Relaxed crystal structures

Li2AgAs (P63/mmc), relaxed in r2SCAN:
{"group": "P6_3/mmc", "cell": {"a": 4.483, "c": 7.833}, "sites": [["Ag", "2b", 0, 0, 0.25], ["Li", "4f", "1/3", "2/3", 0.5827], ["As", "2c", "1/3", "2/3", 0.25]]}

Na2CuAs (P63/mmc), relaxed in r2SCAN:
{"group": "P6_3/mmc", "cell": {"a": 4.375, "c": 9.464}, "sites": [["Cu", "2b", 0, 0, 0.25], ["Na", "4f", "1/3", "2/3", 0.5873], ["As", "2c", "1/3", "2/3", 0.25]]}

Li2CuAs (P63/mmc), relaxed in r2SCAN:
{"group": "P6_3/mmc", "cell": {"a": 4.081, "c": 8.608}, "sites": [["As", "2b", 0, 0, 0.25], ["Li", "4f", "1/3", "2/3", 0.5945], ["Cu", "2c", "1/3", "2/3", 0.25]]}

Li2AuAs (P63/mmc), relaxed in r2SCAN:
{"group": "P6_3/mmc", "cell": {"a": 4.426, "c": 7.946}, "sites": [["Au", "2b", 0, 0, 0.25], ["Li", "4f", "1/3", "2/3", 0.5838], ["As", "2c", "1/3", "2/3", 0.25]]}
